Relaxed structures from a DFT study of an adlayer of atomic Mo on Mo(110)

They can include metastable forms and reference structures, such as a clean host or a free molecule. Learned potentials proposed many of the starting structures, and made any amorphous part.

A slab (Mo65), relaxed in rev-vdW-DF2 with the first 32 atoms held:
65
Lattice="10.9074 0 0 -3.6358 10.2836 0 0 0 22.5" pbc="T T F"
Mo 0 0 6
Mo 2.727 0 6
Mo 5.454 0 6
Mo 8.181 0 6
Mo -0.909 2.571 6
Mo 1.818 2.571 6
Mo 4.545 2.571 6
Mo 7.272 2.571 6
Mo -1.818 5.142 6
Mo 0.909 5.142 6
Mo 3.636 5.142 6
Mo 6.363 5.142 6
Mo -2.727 7.713 6
Mo 0 7.713 6
Mo 2.727 7.713 6
Mo 5.454 7.713 6
Mo 0.909 1.285 8.226
Mo 3.636 1.285 8.226
Mo 6.363 1.285 8.226
Mo 9.089 1.285 8.226
Mo 0 3.856 8.226
Mo 2.727 3.856 8.226
Mo 5.454 3.856 8.226
Mo 8.181 3.856 8.226
Mo -0.909 6.427 8.226
Mo 1.818 6.427 8.226
Mo 4.545 6.427 8.226
Mo 7.272 6.427 8.226
Mo -1.818 8.998 8.226
Mo 0.909 8.998 8.226
Mo 3.636 8.998 8.226
Mo 6.363 8.998 8.226
Mo 8.202 0.03 10.439
Mo 0.887 5.111 10.438
Mo 2.727 7.713 10.437
Mo 5.462 0.008 10.465
Mo -0.909 2.571 10.47
Mo 1.825 2.561 10.466
Mo 4.545 2.571 10.456
Mo 7.264 2.581 10.466
Mo 3.628 5.134 10.465
Mo 6.353 5.148 10.468
Mo 9.078 5.146 10.465
Mo -2.727 7.713 10.456
Mo -0.005 7.703 10.465
Mo 5.458 7.723 10.465
Mo -3.624 10.28 10.466
Mo -0.9 10.277 10.468
Mo 0.905 1.289 12.6
Mo 3.646 1.265 12.618
Mo 6.331 1.316 12.613
Mo 9.081 1.272 12.58
Mo 2.76 3.826 12.613
Mo 0.008 3.869 12.58
Mo 5.442 3.877 12.618
Mo 8.186 3.853 12.6
Mo -0.948 6.447 12.613
Mo 1.808 6.414 12.624
Mo 7.25 6.429 12.618
Mo -1.795 8.995 12.618
Mo 3.645 9.012 12.624
Mo 6.401 8.979 12.613
Mo 4.546 6.426 12.692
Mo 0.908 8.999 12.692
Mo 2.727 7.712 14.404

A slab (Mo68), relaxed in rev-vdW-DF2 with the first 32 atoms held:
68
Lattice="10.9074 0 0 -3.6358 10.2836 0 0 0 22.5" pbc="T T F"
Mo 0 0 6
Mo 2.727 0 6
Mo 5.454 0 6
Mo 8.181 0 6
Mo -0.909 2.571 6
Mo 1.818 2.571 6
Mo 4.545 2.571 6
Mo 7.272 2.571 6
Mo -1.818 5.142 6
Mo 0.909 5.142 6
Mo 3.636 5.142 6
Mo 6.363 5.142 6
Mo -2.727 7.713 6
Mo 0 7.713 6
Mo 2.727 7.713 6
Mo 5.454 7.713 6
Mo 0.909 1.285 8.226
Mo 3.636 1.285 8.226
Mo 6.363 1.285 8.226
Mo 9.089 1.285 8.226
Mo 0 3.856 8.226
Mo 2.727 3.856 8.226
Mo 5.454 3.856 8.226
Mo 8.181 3.856 8.226
Mo -0.909 6.427 8.226
Mo 1.818 6.427 8.226
Mo 4.545 6.427 8.226
Mo 7.272 6.427 8.226
Mo -1.818 8.998 8.226
Mo 0.909 8.998 8.226
Mo 3.636 8.998 8.226
Mo 6.363 8.998 8.226
Mo 8.186 0.031 10.448
Mo 1.813 2.54 10.448
Mo 7.276 2.602 10.448
Mo 0.904 5.111 10.448
Mo 6.368 5.173 10.448
Mo -0.005 7.682 10.448
Mo 5.459 7.744 10.448
Mo -0.914 10.253 10.448
Mo 0 0 10.467
Mo 5.454 0 10.468
Mo -0.909 2.571 10.467
Mo 4.545 2.571 10.468
Mo -1.818 5.142 10.467
Mo 3.636 5.142 10.468
Mo -2.727 7.713 10.467
Mo 2.727 7.713 10.468
Mo 0.906 1.313 12.607
Mo 9.093 1.258 12.607
Mo 8.184 3.829 12.608
Mo -0.004 3.884 12.608
Mo 7.275 6.4 12.607
Mo -0.912 6.454 12.607
Mo -1.822 9.026 12.608
Mo 6.366 8.971 12.608
Mo 6.417 1.237 12.71
Mo 3.582 1.333 12.709
Mo 5.508 3.81 12.709
Mo 2.672 3.903 12.709
Mo 4.599 6.379 12.71
Mo 1.764 6.476 12.709
Mo 0.854 9.045 12.709
Mo 3.691 8.951 12.709
Mo 4.549 2.574 14.598
Mo 3.631 5.139 14.598
Mo 2.731 7.716 14.598
Mo 1.813 10.281 14.598

A slab (Mo68), relaxed in rev-vdW-DF2 with the first 32 atoms held:
68
Lattice="10.9074 0 0 -3.6358 10.2836 0 0 0 22.5" pbc="T T F"
Mo 0 0 6
Mo 2.727 0 6
Mo 5.454 0 6
Mo 8.181 0 6
Mo -0.909 2.571 6
Mo 1.818 2.571 6
Mo 4.545 2.571 6
Mo 7.272 2.571 6
Mo -1.818 5.142 6
Mo 0.909 5.142 6
Mo 3.636 5.142 6
Mo 6.363 5.142 6
Mo -2.727 7.713 6
Mo 0 7.713 6
Mo 2.727 7.713 6
Mo 5.454 7.713 6
Mo 0.909 1.285 8.226
Mo 3.636 1.285 8.226
Mo 6.363 1.285 8.226
Mo 9.089 1.285 8.226
Mo 0 3.856 8.226
Mo 2.727 3.856 8.226
Mo 5.454 3.856 8.226
Mo 8.181 3.856 8.226
Mo -0.909 6.427 8.226
Mo 1.818 6.427 8.226
Mo 4.545 6.427 8.226
Mo 7.272 6.427 8.226
Mo -1.818 8.998 8.226
Mo 0.909 8.998 8.226
Mo 3.636 8.998 8.226
Mo 6.363 8.998 8.226
Mo 0.895 5.122 10.423
Mo 2.741 7.733 10.424
Mo 2.73 0.001 10.468
Mo 5.469 0.02 10.456
Mo 8.196 0.022 10.456
Mo 9.983 2.549 10.456
Mo 1.803 2.551 10.456
Mo 4.542 2.57 10.468
Mo 7.262 2.578 10.479
Mo 3.64 5.139 10.459
Mo 6.363 5.145 10.469
Mo 9.076 5.121 10.456
Mo -0.005 7.716 10.459
Mo 5.467 7.733 10.456
Mo 8.18 7.709 10.468
Mo -3.626 10.277 10.479
Mo 0.932 1.29 12.623
Mo 3.636 1.285 12.629
Mo 6.34 1.281 12.623
Mo 9.09 1.285 12.585
Mo 0.009 3.869 12.64
Mo 8.177 3.88 12.623
Mo 1.818 6.427 12.612
Mo 7.272 6.427 12.629
Mo 3.627 8.986 12.64
Mo 6.366 8.975 12.623
Mo 2.747 3.847 12.69
Mo 5.478 3.84 12.66
Mo -0.925 6.443 12.69
Mo 4.561 6.411 12.69
Mo -1.842 9.015 12.66
Mo 0.889 9.008 12.69
Mo 0.951 5.199 14.645
Mo 2.685 7.655 14.645
Mo 3.507 5.232 14.666
Mo 0.129 7.622 14.665

A slab (Mo68), relaxed in rev-vdW-DF2 with the first 32 atoms held:
68
Lattice="10.9074 0 0 -3.6358 10.2836 0 0 0 22.5" pbc="T T F"
Mo 0 0 6
Mo 2.727 0 6
Mo 5.454 0 6
Mo 8.181 0 6
Mo -0.909 2.571 6
Mo 1.818 2.571 6
Mo 4.545 2.571 6
Mo 7.272 2.571 6
Mo -1.818 5.142 6
Mo 0.909 5.142 6
Mo 3.636 5.142 6
Mo 6.363 5.142 6
Mo -2.727 7.713 6
Mo 0 7.713 6
Mo 2.727 7.713 6
Mo 5.454 7.713 6
Mo 0.909 1.285 8.226
Mo 3.636 1.285 8.226
Mo 6.363 1.285 8.226
Mo 9.089 1.285 8.226
Mo 0 3.856 8.226
Mo 2.727 3.856 8.226
Mo 5.454 3.856 8.226
Mo 8.181 3.856 8.226
Mo -0.909 6.427 8.226
Mo 1.818 6.427 8.226
Mo 4.545 6.427 8.226
Mo 7.272 6.427 8.226
Mo -1.818 8.998 8.226
Mo 0.909 8.998 8.226
Mo 3.636 8.998 8.226
Mo 6.363 8.998 8.226
Mo 5.469 0.023 10.444
Mo 9.983 2.549 10.444
Mo 0.008 -0.001 10.48
Mo 2.749 0.012 10.454
Mo 8.188 -0.001 10.475
Mo 1.795 2.559 10.454
Mo 4.537 2.571 10.48
Mo 7.265 2.572 10.476
Mo 0.908 5.136 10.451
Mo 3.633 5.147 10.461
Mo 6.346 5.136 10.456
Mo 9.066 5.114 10.454
Mo -2.724 7.707 10.461
Mo 0 7.719 10.451
Mo 2.75 7.74 10.453
Mo 5.47 7.718 10.457
Mo 0.898 1.302 12.617
Mo 3.646 1.268 12.617
Mo 6.345 1.274 12.603
Mo 9.108 1.297 12.603
Mo 8.166 3.847 12.622
Mo 3.65 9.008 12.622
Mo 2.762 3.831 12.706
Mo 0.027 3.885 12.657
Mo 5.471 3.856 12.654
Mo -0.915 6.392 12.687
Mo 4.502 6.428 12.684
Mo 7.315 6.426 12.685
Mo 1.823 6.463 12.686
Mo -1.853 9.024 12.707
Mo 0.882 8.969 12.658
Mo 6.345 8.998 12.653
Mo 0.957 5.191 14.618
Mo 3.513 5.156 14.58
Mo -2.603 7.7 14.58
Mo -0.048 7.664 14.618

A slab (Mo70), relaxed in rev-vdW-DF2 with the first 32 atoms held:
70
Lattice="10.9074 0 0 -3.6358 10.2836 0 0 0 22.5" pbc="T T F"
Mo 0 0 6
Mo 2.727 0 6
Mo 5.454 0 6
Mo 8.181 0 6
Mo -0.909 2.571 6
Mo 1.818 2.571 6
Mo 4.545 2.571 6
Mo 7.272 2.571 6
Mo -1.818 5.142 6
Mo 0.909 5.142 6
Mo 3.636 5.142 6
Mo 6.363 5.142 6
Mo -2.727 7.713 6
Mo 0 7.713 6
Mo 2.727 7.713 6
Mo 5.454 7.713 6
Mo 0.909 1.285 8.226
Mo 3.636 1.285 8.226
Mo 6.363 1.285 8.226
Mo 9.089 1.285 8.226
Mo 0 3.856 8.226
Mo 2.727 3.856 8.226
Mo 5.454 3.856 8.226
Mo 8.181 3.856 8.226
Mo -0.909 6.427 8.226
Mo 1.818 6.427 8.226
Mo 4.545 6.427 8.226
Mo 7.272 6.427 8.226
Mo -1.818 8.998 8.226
Mo 0.909 8.998 8.226
Mo 3.636 8.998 8.226
Mo 6.363 8.998 8.226
Mo -0.893 2.585 10.439
Mo -0.935 10.264 10.446
Mo 4.529 10.268 10.437
Mo 7.248 10.271 10.435
Mo 1.827 2.585 10.452
Mo 4.544 2.576 10.467
Mo 7.272 2.579 10.464
Mo -1.797 5.152 10.457
Mo 0.936 5.157 10.463
Mo 3.668 5.155 10.463
Mo 6.388 5.15 10.457
Mo -0.007 7.709 10.473
Mo 2.715 7.697 10.457
Mo 5.439 7.703 10.476
Mo 8.175 7.71 10.479
Mo 1.794 10.26 10.456
Mo 9.09 1.297 12.637
Mo -0.937 6.404 12.619
Mo 1.798 6.442 12.614
Mo 4.552 6.438 12.617
Mo 7.267 6.416 12.624
Mo -1.813 8.973 12.634
Mo 0.914 8.992 12.629
Mo 3.678 1.245 12.692
Mo 0.951 1.267 12.686
Mo 6.365 1.257 12.696
Mo 0.001 3.889 12.701
Mo 2.706 3.905 12.711
Mo 5.397 3.873 12.72
Mo 8.157 3.864 12.7
Mo 3.65 9.024 12.652
Mo 6.371 8.988 12.698
Mo 4.511 2.531 14.621
Mo 1.836 2.58 14.629
Mo 8.202 0.078 14.699
Mo 10.749 0.151 14.729
Mo -0.849 2.501 14.725
Mo 7.306 2.487 14.671

A slab (Mo70), relaxed in rev-vdW-DF2 with the first 32 atoms held:
70
Lattice="10.9074 0 0 -3.6358 10.2836 0 0 0 22.5" pbc="T T F"
Mo 0 0 6
Mo 2.727 0 6
Mo 5.454 0 6
Mo 8.181 0 6
Mo -0.909 2.571 6
Mo 1.818 2.571 6
Mo 4.545 2.571 6
Mo 7.272 2.571 6
Mo -1.818 5.142 6
Mo 0.909 5.142 6
Mo 3.636 5.142 6
Mo 6.363 5.142 6
Mo -2.727 7.713 6
Mo 0 7.713 6
Mo 2.727 7.713 6
Mo 5.454 7.713 6
Mo 0.909 1.285 8.226
Mo 3.636 1.285 8.226
Mo 6.363 1.285 8.226
Mo 9.089 1.285 8.226
Mo 0 3.856 8.226
Mo 2.727 3.856 8.226
Mo 5.454 3.856 8.226
Mo 8.181 3.856 8.226
Mo -0.909 6.427 8.226
Mo 1.818 6.427 8.226
Mo 4.545 6.427 8.226
Mo 7.272 6.427 8.226
Mo -1.818 8.998 8.226
Mo 0.909 8.998 8.226
Mo 3.636 8.998 8.226
Mo 6.363 8.998 8.226
Mo 4.56 2.591 10.434
Mo 7.287 2.596 10.43
Mo -0.924 10.259 10.43
Mo 1.803 10.264 10.434
Mo -0.897 2.585 10.454
Mo 1.823 2.572 10.468
Mo 0.923 5.14 10.489
Mo -1.795 5.157 10.462
Mo 3.654 5.154 10.46
Mo 6.387 5.16 10.466
Mo -0.024 7.695 10.466
Mo 2.709 7.701 10.46
Mo 5.44 7.715 10.489
Mo 8.158 7.697 10.462
Mo 4.54 10.282 10.468
Mo 7.259 10.269 10.454
Mo 3.645 1.274 12.632
Mo 6.354 1.297 12.632
Mo -0.905 6.424 12.613
Mo 1.835 6.425 12.628
Mo 4.527 6.43 12.628
Mo 7.268 6.431 12.613
Mo 0.887 1.296 12.694
Mo 9.111 1.275 12.694
Mo 2.724 3.844 12.721
Mo 8.188 3.84 12.654
Mo -0.026 3.866 12.651
Mo 5.449 3.895 12.689
Mo -1.826 9.015 12.654
Mo 0.913 8.959 12.689
Mo 3.639 9.01 12.721
Mo 6.389 8.989 12.651
Mo 2.731 0.066 14.657
Mo 5.401 0.099 14.698
Mo 8.098 0.132 14.664
Mo 1.9 2.439 14.664
Mo 4.597 2.472 14.698
Mo 7.267 2.506 14.657

A slab (Mo70), relaxed in rev-vdW-DF2 with the first 32 atoms held:
70
Lattice="10.9074 0 0 -3.6358 10.2836 0 0 0 22.5" pbc="T T F"
Mo 0 0 6
Mo 2.727 0 6
Mo 5.454 0 6
Mo 8.181 0 6
Mo -0.909 2.571 6
Mo 1.818 2.571 6
Mo 4.545 2.571 6
Mo 7.272 2.571 6
Mo -1.818 5.142 6
Mo 0.909 5.142 6
Mo 3.636 5.142 6
Mo 6.363 5.142 6
Mo -2.727 7.713 6
Mo 0 7.713 6
Mo 2.727 7.713 6
Mo 5.454 7.713 6
Mo 0.909 1.285 8.226
Mo 3.636 1.285 8.226
Mo 6.363 1.285 8.226
Mo 9.089 1.285 8.226
Mo 0 3.856 8.226
Mo 2.727 3.856 8.226
Mo 5.454 3.856 8.226
Mo 8.181 3.856 8.226
Mo -0.909 6.427 8.226
Mo 1.818 6.427 8.226
Mo 4.545 6.427 8.226
Mo 7.272 6.427 8.226
Mo -1.818 8.998 8.226
Mo 0.909 8.998 8.226
Mo 3.636 8.998 8.226
Mo 6.363 8.998 8.226
Mo 9.983 2.543 10.445
Mo 1.808 2.559 10.434
Mo 0.911 5.137 10.4
Mo 9.079 5.134 10.448
Mo 3.651 5.156 10.437
Mo 2.741 7.74 10.441
Mo 2.725 0.001 10.469
Mo 5.458 0.024 10.462
Mo 8.179 0.01 10.46
Mo 4.542 2.575 10.478
Mo 7.257 2.569 10.486
Mo 6.367 5.143 10.473
Mo -2.724 7.702 10.472
Mo -0.002 7.72 10.463
Mo 5.466 7.727 10.472
Mo 7.264 10.26 10.461
Mo 6.338 1.303 12.641
Mo -0.028 3.896 12.629
Mo 1.832 6.436 12.605
Mo 7.274 6.41 12.645
Mo 3.63 8.997 12.635
Mo 6.376 8.974 12.614
Mo 0.904 1.238 12.685
Mo 3.649 1.27 12.665
Mo 9.108 1.29 12.652
Mo 2.726 3.84 12.682
Mo 5.464 3.849 12.669
Mo 8.159 3.866 12.662
Mo 4.586 6.422 12.685
Mo -0.911 6.452 12.689
Mo -1.829 9.038 12.665
Mo 0.894 9.015 12.71
Mo -0.763 2.706 14.625
Mo 1.652 2.577 14.661
Mo 0.938 5.152 14.724
Mo 3.472 5.251 14.714
Mo 0.127 7.625 14.658
Mo 2.707 7.607 14.671

A slab (Mo70), relaxed in rev-vdW-DF2 with the first 32 atoms held:
70
Lattice="10.9074 0 0 -3.6358 10.2836 0 0 0 22.5" pbc="T T F"
Mo 0 0 6
Mo 2.727 0 6
Mo 5.454 0 6
Mo 8.181 0 6
Mo -0.909 2.571 6
Mo 1.818 2.571 6
Mo 4.545 2.571 6
Mo 7.272 2.571 6
Mo -1.818 5.142 6
Mo 0.909 5.142 6
Mo 3.636 5.142 6
Mo 6.363 5.142 6
Mo -2.727 7.713 6
Mo 0 7.713 6
Mo 2.727 7.713 6
Mo 5.454 7.713 6
Mo 0.909 1.285 8.226
Mo 3.636 1.285 8.226
Mo 6.363 1.285 8.226
Mo 9.089 1.285 8.226
Mo 0 3.856 8.226
Mo 2.727 3.856 8.226
Mo 5.454 3.856 8.226
Mo 8.181 3.856 8.226
Mo -0.909 6.427 8.226
Mo 1.818 6.427 8.226
Mo 4.545 6.427 8.226
Mo 7.272 6.427 8.226
Mo -1.818 8.998 8.226
Mo 0.909 8.998 8.226
Mo 3.636 8.998 8.226
Mo 6.363 8.998 8.226
Mo -0.895 2.587 10.441
Mo 7.297 2.583 10.433
Mo 3.655 5.158 10.449
Mo 8.161 7.696 10.449
Mo 1.804 10.267 10.441
Mo 4.52 10.272 10.433
Mo 1.823 2.582 10.455
Mo 4.566 2.594 10.453
Mo 6.374 5.141 10.485
Mo -1.796 5.154 10.474
Mo 0.934 5.153 10.466
Mo -0.026 7.701 10.466
Mo 2.705 7.7 10.473
Mo 5.442 7.714 10.485
Mo -0.914 10.273 10.455
Mo 7.251 10.261 10.453
Mo 5.456 3.898 12.645
Mo -0.924 6.432 12.622
Mo 1.833 6.422 12.622
Mo 4.546 6.422 12.618
Mo 7.27 6.433 12.618
Mo 6.361 8.956 12.645
Mo 0.897 1.272 12.677
Mo 3.648 1.299 12.677
Mo 6.325 1.305 12.665
Mo 9.127 1.266 12.665
Mo 2.72 3.83 12.669
Mo -0.021 3.894 12.705
Mo 8.184 3.857 12.717
Mo -1.812 9.025 12.669
Mo 0.93 8.96 12.705
Mo 3.633 8.998 12.717
Mo 2.748 0.051 14.628
Mo 5.365 0.065 14.62
Mo -0.821 2.506 14.62
Mo 1.797 2.52 14.628
Mo 8.134 0.175 14.717
Mo 7.318 2.396 14.717

A slab (Mo72), relaxed in rev-vdW-DF2 with the first 32 atoms held:
72
Lattice="10.9074 0 0 -3.6358 10.2836 0 0 0 22.5" pbc="T T F"
Mo 0 0 6
Mo 2.727 0 6
Mo 5.454 0 6
Mo 8.181 0 6
Mo -0.909 2.571 6
Mo 1.818 2.571 6
Mo 4.545 2.571 6
Mo 7.272 2.571 6
Mo -1.818 5.142 6
Mo 0.909 5.142 6
Mo 3.636 5.142 6
Mo 6.363 5.142 6
Mo -2.727 7.713 6
Mo 0 7.713 6
Mo 2.727 7.713 6
Mo 5.454 7.713 6
Mo 0.909 1.285 8.226
Mo 3.636 1.285 8.226
Mo 6.363 1.285 8.226
Mo 9.089 1.285 8.226
Mo 0 3.856 8.226
Mo 2.727 3.856 8.226
Mo 5.454 3.856 8.226
Mo 8.181 3.856 8.226
Mo -0.909 6.427 8.226
Mo 1.818 6.427 8.226
Mo 4.545 6.427 8.226
Mo 7.272 6.427 8.226
Mo -1.818 8.998 8.226
Mo 0.909 8.998 8.226
Mo 3.636 8.998 8.226
Mo 6.363 8.998 8.226
Mo -0.891 2.59 10.443
Mo 1.836 2.59 10.443
Mo 4.563 2.59 10.443
Mo 7.29 2.59 10.443
Mo -0.927 10.264 10.444
Mo 1.8 10.264 10.443
Mo 4.527 10.265 10.442
Mo 7.253 10.265 10.443
Mo -1.789 5.152 10.472
Mo 0.938 5.152 10.47
Mo 3.664 5.152 10.471
Mo 6.391 5.152 10.472
Mo -0.028 7.702 10.471
Mo 2.699 7.703 10.471
Mo 5.425 7.703 10.471
Mo 8.152 7.702 10.471
Mo -0.908 6.428 12.623
Mo 1.818 6.428 12.623
Mo 4.544 6.427 12.624
Mo 7.271 6.427 12.623
Mo 0.909 1.286 12.655
Mo 3.635 1.286 12.655
Mo 6.363 1.286 12.656
Mo 9.09 1.285 12.655
Mo 0.008 3.875 12.707
Mo 2.735 3.875 12.707
Mo 5.462 3.875 12.707
Mo 8.189 3.874 12.706
Mo -1.826 8.98 12.706
Mo 0.901 8.98 12.707
Mo 3.628 8.98 12.707
Mo 6.355 8.98 12.706
Mo 2.661 0.078 14.721
Mo 5.388 0.08 14.721
Mo 8.118 0.078 14.72
Mo 10.844 0.076 14.72
Mo -0.844 2.495 14.72
Mo 1.881 2.494 14.721
Mo 4.608 2.493 14.721
Mo 7.337 2.494 14.72

A slab (Mo72), relaxed in rev-vdW-DF2 with the first 32 atoms held:
72
Lattice="10.9074 0 0 -3.6358 10.2836 0 0 0 22.5" pbc="T T F"
Mo 0 0 6
Mo 2.727 0 6
Mo 5.454 0 6
Mo 8.181 0 6
Mo -0.909 2.571 6
Mo 1.818 2.571 6
Mo 4.545 2.571 6
Mo 7.272 2.571 6
Mo -1.818 5.142 6
Mo 0.909 5.142 6
Mo 3.636 5.142 6
Mo 6.363 5.142 6
Mo -2.727 7.713 6
Mo 0 7.713 6
Mo 2.727 7.713 6
Mo 5.454 7.713 6
Mo 0.909 1.285 8.226
Mo 3.636 1.285 8.226
Mo 6.363 1.285 8.226
Mo 9.089 1.285 8.226
Mo 0 3.856 8.226
Mo 2.727 3.856 8.226
Mo 5.454 3.856 8.226
Mo 8.181 3.856 8.226
Mo -0.909 6.427 8.226
Mo 1.818 6.427 8.226
Mo 4.545 6.427 8.226
Mo 7.272 6.427 8.226
Mo -1.818 8.998 8.226
Mo 0.909 8.998 8.226
Mo 3.636 8.998 8.226
Mo 6.363 8.998 8.226
Mo 1.804 2.548 10.433
Mo 9.982 2.544 10.448
Mo 0.908 5.142 10.409
Mo 9.085 5.125 10.443
Mo 3.653 5.163 10.433
Mo 0.014 7.723 10.443
Mo 2.747 7.737 10.448
Mo 5.454 0.019 10.48
Mo 8.178 0.002 10.453
Mo 4.536 2.577 10.471
Mo 7.254 2.564 10.48
Mo 6.374 5.157 10.46
Mo -2.717 7.705 10.493
Mo 5.471 7.733 10.474
Mo -0.92 10.268 10.46
Mo 7.258 10.261 10.474
Mo 6.388 1.268 12.643
Mo -0.003 3.835 12.635
Mo 2.7 3.875 12.648
Mo 1.837 6.438 12.635
Mo 6.375 8.99 12.634
Mo 0.923 1.243 12.695
Mo 3.636 1.287 12.727
Mo 9.084 1.296 12.652
Mo 5.453 3.855 12.726
Mo 8.137 3.853 12.706
Mo -0.903 6.423 12.706
Mo 4.589 6.428 12.695
Mo 7.26 6.42 12.655
Mo -1.815 9.012 12.655
Mo 0.898 9.041 12.706
Mo 3.624 9 12.652
Mo 4.46 2.632 14.667
Mo -0.889 2.677 14.676
Mo 1.812 2.661 14.688
Mo -1.714 5.021 14.697
Mo 3.55 5.117 14.688
Mo 0.148 7.656 14.697
Mo 2.634 7.658 14.675
Mo 0.917 5.136 14.781

A slab (Mo74), relaxed in rev-vdW-DF2 with the first 32 atoms held:
74
Lattice="10.9074 0 0 -3.6358 10.2836 0 0 0 22.5" pbc="T T F"
Mo 0 0 6
Mo 2.727 0 6
Mo 5.454 0 6
Mo 8.181 0 6
Mo -0.909 2.571 6
Mo 1.818 2.571 6
Mo 4.545 2.571 6
Mo 7.272 2.571 6
Mo -1.818 5.142 6
Mo 0.909 5.142 6
Mo 3.636 5.142 6
Mo 6.363 5.142 6
Mo -2.727 7.713 6
Mo 0 7.713 6
Mo 2.727 7.713 6
Mo 5.454 7.713 6
Mo 0.909 1.285 8.226
Mo 3.636 1.285 8.226
Mo 6.363 1.285 8.226
Mo 9.089 1.285 8.226
Mo 0 3.856 8.226
Mo 2.727 3.856 8.226
Mo 5.454 3.856 8.226
Mo 8.181 3.856 8.226
Mo -0.909 6.427 8.226
Mo 1.818 6.427 8.226
Mo 4.545 6.427 8.226
Mo 7.272 6.427 8.226
Mo -1.818 8.998 8.226
Mo 0.909 8.998 8.226
Mo 3.636 8.998 8.226
Mo 6.363 8.998 8.226
Mo 7.263 2.587 10.449
Mo 3.622 5.129 10.449
Mo 6.351 5.146 10.423
Mo 0.012 7.708 10.422
Mo 2.741 7.726 10.449
Mo -0.9 10.268 10.449
Mo 0.02 0.011 10.47
Mo 5.473 0.012 10.468
Mo 8.203 0.018 10.476
Mo 1.796 2.553 10.476
Mo 4.526 2.559 10.468
Mo 9.979 2.56 10.47
Mo 0.9 5.119 10.45
Mo 9.084 5.125 10.461
Mo -2.721 7.73 10.461
Mo 5.463 7.735 10.45
Mo 0.889 1.291 12.629
Mo 9.11 1.28 12.629
Mo 3.591 1.3 12.698
Mo 6.408 1.272 12.698
Mo 0.017 3.85 12.711
Mo 2.697 3.828 12.744
Mo 5.475 3.821 12.689
Mo 8.193 3.856 12.682
Mo -0.914 6.43 12.662
Mo 1.812 6.441 12.68
Mo 4.551 6.413 12.68
Mo 7.277 6.425 12.662
Mo -1.83 8.999 12.682
Mo 0.888 9.034 12.689
Mo 3.666 9.027 12.744
Mo 6.345 9.005 12.71
Mo 4.625 2.599 14.664
Mo -1.849 5.231 14.726
Mo -2.696 7.625 14.726
Mo 1.738 10.257 14.664
Mo 3.614 5.146 14.759
Mo 6.295 5.174 14.775
Mo 0.874 5.259 14.764
Mo 5.489 7.597 14.765
Mo 0.068 7.681 14.776
Mo 2.75 7.709 14.76

A slab (Mo74), relaxed in rev-vdW-DF2 with the first 32 atoms held:
74
Lattice="10.9074 0 0 -3.6358 10.2836 0 0 0 22.5" pbc="T T F"
Mo 0 0 6
Mo 2.727 0 6
Mo 5.454 0 6
Mo 8.181 0 6
Mo -0.909 2.571 6
Mo 1.818 2.571 6
Mo 4.545 2.571 6
Mo 7.272 2.571 6
Mo -1.818 5.142 6
Mo 0.909 5.142 6
Mo 3.636 5.142 6
Mo 6.363 5.142 6
Mo -2.727 7.713 6
Mo 0 7.713 6
Mo 2.727 7.713 6
Mo 5.454 7.713 6
Mo 0.909 1.285 8.226
Mo 3.636 1.285 8.226
Mo 6.363 1.285 8.226
Mo 9.089 1.285 8.226
Mo 0 3.856 8.226
Mo 2.727 3.856 8.226
Mo 5.454 3.856 8.226
Mo 8.181 3.856 8.226
Mo -0.909 6.427 8.226
Mo 1.818 6.427 8.226
Mo 4.545 6.427 8.226
Mo 7.272 6.427 8.226
Mo -1.818 8.998 8.226
Mo 0.909 8.998 8.226
Mo 3.636 8.998 8.226
Mo 6.363 8.998 8.226
Mo 8.175 0.001 10.416
Mo 7.289 2.593 10.448
Mo 5.433 7.705 10.45
Mo -0.92 10.263 10.443
Mo 1.801 10.271 10.436
Mo 7.269 10.278 10.429
Mo -0.894 2.595 10.455
Mo 1.837 2.58 10.461
Mo 4.563 2.583 10.451
Mo 0.916 5.133 10.458
Mo 3.643 5.14 10.461
Mo -1.802 5.155 10.479
Mo 6.384 5.153 10.476
Mo -0.025 7.694 10.48
Mo 2.702 7.695 10.455
Mo 8.157 7.705 10.473
Mo -0.919 6.425 12.631
Mo 3.608 9.002 12.65
Mo 0.929 1.294 12.653
Mo 3.644 1.279 12.681
Mo 6.381 1.285 12.669
Mo 9.113 1.292 12.653
Mo 0.009 3.883 12.694
Mo 2.736 3.882 12.692
Mo 5.449 3.882 12.711
Mo 8.172 3.879 12.718
Mo 1.828 6.429 12.663
Mo 4.544 6.393 12.684
Mo 7.267 6.404 12.65
Mo -1.825 8.993 12.708
Mo 0.882 8.968 12.717
Mo 6.347 8.99 12.688
Mo 5.468 0.021 14.738
Mo 2.661 0.081 14.744
Mo 10.032 2.448 14.728
Mo 1.858 2.48 14.738
Mo 4.554 2.5 14.724
Mo 7.264 2.497 14.72
Mo 2.831 7.797 14.705
Mo 5.319 7.808 14.713
Mo 8.175 0.006 14.79
Mo 10.836 0.053 14.785
